Relaxed crystal structures

AgCrHfS4 (Imma), relaxed in r2SCAN:
{"group": "Imma", "cell": {"a": 7.363, "b": 7.47, "c": 10.381}, "sites": [["Ag", "4e", 0, 0.25, 0.6371], ["Cr", "4c", 0.25, 0.25, 0.25], ["Hf", "4a", 0, 0, 0], ["S", "8h", 0, 0.0348, 0.2436], ["S", "8i", 0.2352, 0.25, 0.0132]]}

Ag7PbCr8Hf8S32 (Fmm2), relaxed in r2SCAN:
{"group": "Fmm2", "cell": {"a": 14.818, "b": 15.06, "c": 20.85}, "sites": [["Ag", "4a", 0, 0, 0], ["Ag", "8b", 0.25, 0.25, 0.2491], ["Ag", "8c", 0, 0.2473, 0.6371], ["Ag", "8d", 0.2481, 0, 0.3865], ["Pb", "4a", 0, 0, 0.4989], ["Cr", "8d", 0.1258, 0, 0.1931], ["Cr", "8d", 0.1261, 0, 0.6964], ["Cr", "16e", 0.1266, 0.2455, 0.9418], ["Hf", "8c", 0, 0.1243, 0.8181], ["Hf", "8c", 0, 0.1268, 0.3121], ["Hf", "16e", 0.2443, 0.1274, 0.069], ["S", "8c", 0, 0.1064, 0.6972], ["S", "8c", 0, 0.1081, 0.1936], ["S", "8c", 0, 0.1396, 0.9392], ["S", "8c", 0, 0.1544, 0.4345], ["S", "8d", 0.1152, 0, 0.3119], ["S", "8d", 0.1174, 0, 0.8134], ["S", "8d", 0.1316, 0, 0.0747], ["S", "8d", 0.1399, 0, 0.5802], ["S", "16e", 0.1174, 0.2484, 0.8236], ["S", "16e", 0.1324, 0.2477, 0.5615], ["S", "16e", 0.2469, 0.1413, 0.4475], ["S", "16e", 0.2496, 0.1077, 0.1904]]}

Ag7CdCr8Hf8S32 (Fmm2), relaxed in r2SCAN:
{"group": "Fmm2", "cell": {"a": 14.778, "b": 14.951, "c": 20.773}, "sites": [["Ag", "4a", 0, 0, 0], ["Ag", "8b", 0.25, 0.25, 0.2487], ["Ag", "8c", 0, 0.2485, 0.3617], ["Ag", "8d", 0.2497, 0, 0.6127], ["Cd", "4a", 0, 0, 0.4972], ["Cr", "8d", 0.1243, 0, 0.3044], ["Cr", "8d", 0.126, 0, 0.8059], ["Cr", "16e", 0.1261, 0.2497, 0.5553], ["Hf", "8c", 0, 0.1253, 0.1793], ["Hf", "8c", 0, 0.1249, 0.6844], ["Hf", "16e", 0.2466, 0.1266, 0.9304], ["S", "8c", 0, 0.1075, 0.3013], ["S", "8c", 0, 0.1076, 0.8041], ["S", "8c", 0, 0.1414, 0.5601], ["S", "8c", 0, 0.1435, 0.0581], ["S", "8d", 0.1171, 0, 0.1865], ["S", "8d", 0.1172, 0, 0.6873], ["S", "8d", 0.1321, 0, 0.9242], ["S", "8d", 0.1342, 0, 0.4235], ["S", "16e", 0.1173, 0.2495, 0.6738], ["S", "16e", 0.1323, 0.2483, 0.4368], ["S", "16e", 0.2495, 0.1076, 0.3089], ["S", "16e", 0.2497, 0.1417, 0.052]]}

NaAg7Cr8Hf8S32 (Fmm2), relaxed in r2SCAN:
{"group": "Fmm2", "cell": {"a": 14.744, "b": 14.983, "c": 20.798}, "sites": [["Na", "4a", 0, 0, 0], ["Ag", "4a", 0, 0, 0.4983], ["Ag", "8b", 0.25, 0.25, 0.2494], ["Ag", "8c", 0, 0.2496, 0.862], ["Ag", "8d", 0.2498, 0, 0.112], ["Cr", "8d", 0.1247, 0, 0.3053], ["Cr", "8d", 0.1258, 0, 0.8047], ["Cr", "16e", 0.1251, 0.2482, 0.5562], ["Hf", "8c", 0, 0.1246, 0.681], ["Hf", "8c", 0, 0.1259, 0.1812], ["Hf", "16e", 0.2494, 0.1252, 0.4303], ["S", "8c", 0, 0.1072, 0.8023], ["S", "8c", 0, 0.1077, 0.3026], ["S", "8c", 0, 0.1408, 0.5593], ["S", "8c", 0, 0.1474, 0.0604], ["S", "8d", 0.1168, 0, 0.1868], ["S", "8d", 0.1177, 0, 0.6868], ["S", "8d", 0.1322, 0, 0.4236], ["S", "8d", 0.1347, 0, 0.9219], ["S", "16e", 0.1176, 0.2491, 0.6745], ["S", "16e", 0.1325, 0.25, 0.4372], ["S", "16e", 0.2493, 0.1076, 0.3084], ["S", "16e", 0.2489, 0.1422, 0.0521]]}

LiAg7Cr8Hf8S32 (Fmm2), relaxed in r2SCAN:
{"group": "Fmm2", "cell": {"a": 14.7, "b": 14.921, "c": 20.728}, "sites": [["Li", "4a", 0, 0, 0], ["Ag", "4a", 0, 0, 0.4977], ["Ag", "8b", 0.25, 0.25, 0.2474], ["Ag", "8c", 0, 0.2488, 0.6347], ["Ag", "8d", 0.2491, 0, 0.3843], ["Cr", "8d", 0.1244, 0, 0.1901], ["Cr", "8d", 0.1251, 0, 0.6911], ["Cr", "16e", 0.1246, 0.2489, 0.9412], ["Hf", "8c", 0, 0.1254, 0.3161], ["Hf", "8c", 0, 0.1246, 0.8178], ["Hf", "16e", 0.2485, 0.1247, 0.0657], ["S", "8c", 0, 0.1073, 0.6951], ["S", "8c", 0, 0.108, 0.1939], ["S", "8c", 0, 0.1385, 0.9396], ["S", "8c", 0, 0.1429, 0.438], ["S", "8d", 0.1175, 0, 0.3087], ["S", "8d", 0.1181, 0, 0.8095], ["S", "8d", 0.1295, 0, 0.0706], ["S", "8d", 0.1333, 0, 0.5724], ["S", "16e", 0.1176, 0.2495, 0.8227], ["S", "16e", 0.1324, 0.2493, 0.5594], ["S", "16e", 0.249, 0.1427, 0.4438], ["S", "16e", 0.2495, 0.1077, 0.1875]]}

Ag7Cr8Hf8SnS32 (Fmm2), relaxed in r2SCAN:
{"group": "Fmm2", "cell": {"a": 14.78, "b": 15.059, "c": 20.801}, "sites": [["Ag", "4a", 0, 0, 0], ["Ag", "8b", 0.25, 0.25, 0.2478], ["Ag", "8c", 0, 0.2478, 0.6368], ["Ag", "8d", 0.2481, 0, 0.386], ["Cr", "8d", 0.1251, 0, 0.6951], ["Cr", "8d", 0.1265, 0, 0.1921], ["Cr", "16e", 0.1264, 0.2457, 0.9413], ["Hf", "8c", 0, 0.1244, 0.8178], ["Hf", "8c", 0, 0.1265, 0.3118], ["Hf", "16e", 0.2464, 0.1274, 0.0676], ["Sn", "4a", 0, 0, 0.4963], ["S", "8c", 0, 0.1068, 0.6965], ["S", "8c", 0, 0.1077, 0.1931], ["S", "8c", 0, 0.1399, 0.9389], ["S", "8c", 0, 0.1525, 0.4357], ["S", "8d", 0.1155, 0, 0.3112], ["S", "8d", 0.1174, 0, 0.8126], ["S", "8d", 0.1333, 0, 0.0736], ["S", "8d", 0.1349, 0, 0.5772], ["S", "16e", 0.1174, 0.2489, 0.823], ["S", "16e", 0.1324, 0.2492, 0.561], ["S", "16e", 0.2467, 0.1415, 0.4462], ["S", "16e", 0.2493, 0.1074, 0.6891]]}

Ag7ZnCr8Hf8S32 (Fmm2), relaxed in r2SCAN:
{"group": "Fmm2", "cell": {"a": 14.729, "b": 14.896, "c": 20.705}, "sites": [["Ag", "4a", 0, 0, 0], ["Ag", "8b", 0.25, 0.25, 0.2488], ["Ag", "8c", 0, 0.2499, 0.8615], ["Ag", "8d", 0.2492, 0, 0.1129], ["Zn", "4a", 0, 0, 0.4959], ["Cr", "8d", 0.123, 0, 0.3061], ["Cr", "8d", 0.1263, 0, 0.8061], ["Cr", "16e", 0.1255, 0.2473, 0.5547], ["Hf", "8c", 0, 0.1238, 0.682], ["Hf", "8c", 0, 0.1258, 0.1788], ["Hf", "16e", 0.2494, 0.126, 0.9315], ["S", "8c", 0, 0.1071, 0.8029], ["S", "8c", 0, 0.1083, 0.3016], ["S", "8c", 0, 0.1328, 0.5567], ["S", "8c", 0, 0.1452, 0.0574], ["S", "8d", 0.117, 0, 0.1875], ["S", "8d", 0.1185, 0, 0.6876], ["S", "8d", 0.1281, 0, 0.4278], ["S", "8d", 0.1335, 0, 0.9247], ["S", "16e", 0.1174, 0.2483, 0.6733], ["S", "16e", 0.1322, 0.2497, 0.4366], ["S", "16e", 0.2484, 0.1076, 0.3097], ["S", "16e", 0.2481, 0.1422, 0.053]]}

Ag7CuCr8Hf8S32 (Fmm2), relaxed in r2SCAN:
{"group": "Fmm2", "cell": {"a": 14.676, "b": 14.877, "c": 20.695}, "sites": [["Ag", "4a", 0, 0, 0], ["Ag", "8b", 0.25, 0.25, 0.2504], ["Ag", "8c", 0, 0.2482, 0.1377], ["Ag", "8d", 0.2486, 0, 0.8872], ["Cu", "4a", 0, 0, 0.5037], ["Cr", "8d", 0.1236, 0, 0.692], ["Cr", "8d", 0.1254, 0, 0.1938], ["Cr", "16e", 0.1245, 0.2471, 0.4446], ["Hf", "8c", 0, 0.1238, 0.3215], ["Hf", "8c", 0, 0.1257, 0.8193], ["Hf", "16e", 0.2475, 0.1244, 0.5682], ["S", "8c", 0, 0.1071, 0.1984], ["S", "8c", 0, 0.1085, 0.6967], ["S", "8c", 0, 0.1326, 0.4443], ["S", "8c", 0, 0.1445, 0.9413], ["S", "8d", 0.1174, 0, 0.8111], ["S", "8d", 0.1189, 0, 0.3122], ["S", "8d", 0.1263, 0, 0.5708], ["S", "8d", 0.1337, 0, 0.0751], ["S", "16e", 0.1176, 0.2486, 0.3261], ["S", "16e", 0.1323, 0.249, 0.0624], ["S", "16e", 0.248, 0.1428, 0.9464], ["S", "16e", 0.2487, 0.1077, 0.6899]]}

Ag7CuCr8Hf8S32 (Fmm2), relaxed in HSE06:
{"group": "Fmm2", "cell": {"a": 14.709, "b": 14.947, "c": 20.736}, "sites": [["Ag", "4a", 0, 0, 0], ["Ag", "8b", 0.25, 0.25, 0.2503], ["Ag", "8c", 0, 0.2483, 0.1377], ["Ag", "8d", 0.2487, 0, 0.8873], ["Cu", "4a", 0, 0, 0.5033], ["Cr", "8d", 0.1236, 0, 0.6923], ["Cr", "8d", 0.1253, 0, 0.1938], ["Cr", "16e", 0.1246, 0.2475, 0.4445], ["Hf", "8c", 0, 0.1238, 0.3213], ["Hf", "8c", 0, 0.1257, 0.8192], ["Hf", "16e", 0.2477, 0.1244, 0.5682], ["S", "8c", 0, 0.1064, 0.1985], ["S", "8c", 0, 0.1077, 0.6969], ["S", "8c", 0, 0.1347, 0.4436], ["S", "8c", 0, 0.1449, 0.941], ["S", "8d", 0.117, 0, 0.8107], ["S", "8d", 0.1183, 0, 0.3118], ["S", "8d", 0.1274, 0, 0.5718], ["S", "8d", 0.134, 0, 0.0755], ["S", "16e", 0.1171, 0.2488, 0.3264], ["S", "16e", 0.1329, 0.2491, 0.062], ["S", "16e", 0.2482, 0.1436, 0.9467], ["S", "16e", 0.2488, 0.1069, 0.6897]]}
